Relaxed surfaces of Bi4Pt4O13 (F-43m)

Miller indices refer to the conventional cell with roughly a = 10.3 Å. A slab's termination, or an adsorbate's site, needn't be the most stable one. Unless it was free, the lattice is the bulk crystal's, which may come from another functional.

A (111) slab (8 Bi, 26 O and 8 Pt atoms), relaxed in r2SCAN with the first 18 atoms held:
42
Lattice="7.3076 0 0 -3.6538 6.3286 0 0 0 24.8978" pbc="T T F"
O 0 1.762 10.705
O -2.128 5.448 10.705
O 2.128 5.448 10.705
Pt 1.826 1.054 11.205
Pt 5.482 1.054 11.205
Pt 3.654 4.22 11.205
Bi 0 4.219 11.275
O 3.654 0.353 11.701
O 2.133 2.988 11.701
O 5.175 2.988 11.701
O 1.526 0.881 13.197
O 5.782 0.881 13.197
O 3.654 4.567 13.197
Pt 0 0 14.187
Bi -1.77 3.197 14.165
Bi 1.77 3.197 14.165
Bi 0 6.262 14.165
O 3.654 2.11 14.934
O 3.654 0.217 7.463
O 2.014 3.056 7.463
O 5.293 3.056 7.463
Bi 0 2.108 8.16
Bi -1.828 5.275 8.16
Bi 1.828 5.275 8.16
Pt 3.654 2.11 8.337
O 0 4.219 8.765
O 2.102 1.214 9.257
O 5.206 1.214 9.257
O 3.654 3.901 9.257
O 0 1.751 15.107
O -2.137 5.453 15.107
O 2.137 5.453 15.107
O -1.569 3.313 16.611
O 1.569 3.313 16.611
O 0 6.031 16.611
Pt 0 2.039 17.15
Pt -1.888 5.309 17.15
Pt 1.888 5.309 17.15
Bi 3.654 2.11 17.315
O 1.503 0.868 17.712
O 5.805 0.868 17.712
O 3.654 4.593 17.712

A (110) slab (12 Bi, 39 O and 12 Pt atoms), relaxed in r2SCAN:
63
Lattice="7.3076 0 0 0 10.3345 0 0 0 26.0239" pbc="T T F"
Bi 0 0.996 7.393
O 2.235 10.141 7.741
O 5.072 10.141 7.741
O 1.756 2.33 7.764
O 5.552 2.33 7.764
Pt 3.654 1.104 7.867
O 3.654 8.094 9.299
Pt 1.884 9.024 9.296
Pt 5.424 9.024 9.296
O 0 10.028 9.272
Bi 1.792 3.886 9.359
Bi 5.516 3.886 9.359
O 0 5.404 9.412
O 3.654 2.281 9.52
O 0 2.703 9.719
O 1.572 7.78 10.921
O 5.736 7.78 10.921
O 2.145 0.16 10.989
O 5.162 0.16 10.989
Bi 3.654 6.55 10.994
Pt 0 6.446 11.198
Bi 0 1.278 11.256
Pt 3.654 1.408 11.276
O 2.088 2.711 11.476
O 5.22 2.711 11.476
O 1.551 5.256 11.52
O 5.757 5.256 11.52
O 3.654 0.408 13.012
O 0 3.12 13.012
Pt 1.816 3.987 13.012
Pt 5.492 3.987 13.012
O 3.654 4.858 13.012
O 0 7.359 13.012
O 3.654 7.808 13.012
Bi 1.803 9.101 13.012
Bi 5.504 9.101 13.012
O 2.088 2.711 14.548
O 5.22 2.711 14.548
O 1.551 5.256 14.504
O 5.757 5.256 14.504
Pt 3.654 1.408 14.747
Bi 0 1.278 14.768
Pt 0 6.446 14.826
O 2.145 0.16 15.035
O 5.162 0.16 15.035
Bi 3.654 6.55 15.03
O 1.572 7.78 15.103
O 5.736 7.78 15.103
O 0 2.703 16.305
O 3.654 2.281 16.504
O 0 5.404 16.612
Bi 1.792 3.886 16.665
Bi 5.516 3.886 16.665
O 3.654 8.094 16.725
Pt 1.884 9.024 16.728
Pt 5.424 9.024 16.728
O 0 10.028 16.752
Pt 3.654 1.104 18.157
O 1.756 2.33 18.26
O 5.552 2.33 18.26
O 2.235 10.141 18.283
O 5.072 10.141 18.283
Bi 0 0.996 18.631

A (331) slab (20 Bi, 65 O and 20 Pt atoms), relaxed in r2SCAN with the first 47 atoms held:
105
Lattice="7.3076 0 0 3.6538 15.9266 0 0 0 28.1546" pbc="T T F"
Bi 7.308 2.488 11.441
O 3.654 9.221 11.672
O 7.308 8.8 11.772
O 5.179 14.6 11.972
O 9.436 14.6 11.972
O 3.654 6.291 12.363
Bi 7.308 13.359 12.515
Pt 1.828 5.448 12.562
Pt 5.48 5.448 12.562
Pt 3.654 13.412 12.56
O 7.308 4.612 12.758
O 5.175 12.225 13.156
O 9.44 12.225 13.156
O 3.654 2.091 13.353
Bi 1.77 0.459 13.738
Bi 5.538 0.459 13.738
O 5.787 7.055 13.745
O 8.829 7.055 13.745
Pt 7.308 8.383 13.748
O 5.782 9.709 13.744
O 8.833 9.709 13.744
Bi 3.654 8.356 13.812
O 7.308 15.088 14.043
O 3.654 14.667 14.142
O 2.128 4.541 14.343
O 5.179 4.541 14.343
O 7.308 12.159 14.734
Bi 7.308 3.3 14.886
Pt 3.654 3.353 14.931
Pt 5.482 11.316 14.932
Pt 9.134 11.316 14.932
O 3.654 10.48 15.129
O 2.133 2.166 15.526
O 5.175 2.166 15.526
O 7.308 7.959 15.724
Bi 1.884 6.326 16.108
Bi 5.423 6.326 16.108
O 5.175 12.923 16.116
O 9.44 12.923 16.116
Pt 3.654 14.251 16.118
O 5.179 15.577 16.115
O 9.436 15.577 16.115
Bi 7.308 14.224 16.183
O 7.308 5.029 16.414
O 3.654 4.608 16.513
O 5.782 10.409 16.714
O 8.833 10.409 16.714
Bi 7.308 1.254 7.749
O 1.715 2.667 7.852
O 5.592 2.667 7.852
Pt 3.654 1.492 8.224
O 2.252 0.193 8.366
O 5.055 0.193 8.366
O 7.308 6.119 8.731
Bi 1.782 4.577 8.984
Bi 5.526 4.577 8.984
O 3.654 3.042 9.526
O 7.308 3.601 9.649
O 7.308 0.418 9.847
O 5.621 8.732 9.826
O 8.994 8.732 9.826
Bi 3.654 7.547 10.136
Pt 5.537 15.373 10.125
Pt 9.078 15.373 10.125
Pt 7.308 7.503 10.269
O 7.308 14.478 10.42
O 1.553 6.368 10.828
O 5.755 6.368 10.828
O 3.654 11.892 11.066
O 2.102 3.914 11.331
O 5.206 3.914 11.331
Bi 5.486 10.502 11.299
Bi 9.129 10.502 11.299
Pt 3.654 2.609 11.446
O 2.144 1.331 11.477
O 5.164 1.331 11.477
O 7.308 2.139 17.112
Pt 7.308 9.236 17.22
Bi 3.654 9.05 17.323
Pt 1.875 1.255 17.37
Pt 5.433 1.255 17.37
O 3.654 0.354 17.571
O 5.798 8.078 17.786
O 8.818 8.078 17.786
O 3.654 13.673 18.106
O 3.654 10.949 18.268
Pt 3.654 4.071 18.446
O 2.072 5.434 18.374
O 5.235 5.434 18.374
Bi 5.426 12.097 18.51
Bi 9.189 12.097 18.51
O 2.169 2.777 18.603
O 5.139 2.777 18.603
Bi 7.308 4.038 18.657
O 7.308 10.485 18.733
O 3.654 7.964 19.519
Pt 1.734 6.956 19.715
Pt 5.574 6.956 19.715
O 7.308 6.043 19.984
O 5.338 10.838 20.353
O 9.277 10.838 20.353
Pt 7.308 9.632 20.558
O 5.907 8.397 20.997
O 8.708 8.397 20.997
Bi 3.654 9.62 21.093

A (311) slab (16 Bi, 52 O and 16 Pt atoms), relaxed in r2SCAN with the first 41 atoms held:
84
Lattice="7.3076 0 0 -3.6538 12.1183 0 0 0 28.5439" pbc="T T F"
O -1.521 7.438 11.646
O 1.521 7.438 11.646
Bi 1.884 4.975 11.868
Bi 5.423 4.975 11.868
Pt 0 11.018 11.905
Bi 3.654 11.051 11.966
O 2.128 2.482 12.166
O 5.179 2.482 12.166
O 3.654 8.632 12.68
O -1.521 10.189 12.943
O 1.521 10.189 12.943
O 0 4.407 13.073
O 3.654 0.182 13.467
Bi 0 2.134 13.475
Pt 3.654 2.203 13.462
O 3.654 4.222 13.465
Pt -1.828 8.262 13.463
Pt 1.828 8.262 13.463
O 2.128 6.332 13.981
O 5.179 6.332 13.981
O 0 7.896 14.24
O 2.133 1.929 14.762
O 5.175 1.929 14.762
Pt 3.654 5.509 15.021
Bi -1.884 11.585 14.984
Bi 1.884 11.585 14.984
Bi 0 5.543 15.082
O -2.128 9.092 15.282
O 2.128 9.092 15.282
O 0 3.123 15.796
O 2.133 4.681 16.059
O 5.175 4.681 16.059
O 0 11.017 16.189
Pt 1.826 2.754 16.579
Pt 5.482 2.754 16.579
O 3.654 6.792 16.583
Bi 0 8.744 16.591
Pt 3.654 8.813 16.578
O 3.654 10.832 16.581
O 1.526 0.823 17.097
O 5.782 0.823 17.097
O 0 2.862 7.725
O 3.654 11.072 7.886
Pt 0 1.02 7.96
O 1.84 0.801 8.488
O 5.467 0.801 8.488
Bi -1.741 10.487 8.774
Bi 1.741 10.487 8.774
Pt 0 4.009 9.19
O -1.661 8.179 9.188
O 1.661 8.179 9.188
O 3.654 2.076 9.594
O 1.79 3.654 9.873
O 5.518 3.654 9.873
O 3.654 9.856 10.106
Pt 1.94 1.654 10.33
Pt 5.368 1.654 10.33
Bi 3.654 7.698 10.262
Pt 0 7.771 10.398
O 0 9.747 10.405
O 0 5.62 10.568
O -1.533 11.786 10.818
O 1.533 11.786 10.818
O 0 1.256 11.125
O 3.654 2.325 17.271
O -2.14 8.455 17.763
O 2.14 8.455 17.763
Pt 0 0.047 18.238
Bi -1.848 6.289 18.249
Bi 1.848 6.289 18.249
O 1.744 3.606 18.408
O 5.563 3.606 18.408
Bi 0 12.036 18.36
O 0 9.819 18.86
Bi 3.654 3.292 19.321
O 3.654 5.585 19.35
O -2.103 11.525 19.358
O 2.103 11.525 19.358
Pt -1.884 9.618 19.791
Pt 1.884 9.618 19.791
O -1.862 7.539 20.17
O 1.862 7.539 20.17
O 3.654 9.464 20.768
Bi 3.654 7.384 21.278
